Relaxed point defects in TiIrGa5 (P4/mmm)

Each is one defect in a periodic cell, named by the atoms that it adds and removes. Nearby atoms may have rearranged, and its site needn't be the most stable one. Unless it was free, the lattice is the bulk crystal's, which may come from another functional.

One interstitial H atom (Ga10HIr2Ti2), relaxed in r2SCAN with the lattice free:
15
Lattice="-3.9049 -3.9051 0 -8.568 0.7578 -0.5062 21.0391 -1.5138 -5.3014" pbc="T T T"
Ga 10.591 -2.796 -5.597
Ti 12.914 -1.186 -5.377
Ga 8.457 -2.693 -4.169
Ga 6.409 -0.531 -4.17
Ga 4.279 -2.409 -4.114
Ga 10.582 -0.71 -4.055
Ir 0.34 -4.032 -2.978
H 1.482 -2.889 -2.978
Ir 8.436 -0.598 -2.725
Ga -4.149 -1.599 -1.901
Ga -0.065 -1.868 -1.786
Ga 1.962 -0.092 -1.843
Ga -2.227 0.181 -1.787
Ti -8.529 -3.172 -0.579
Ga -6.235 -1.591 -0.359
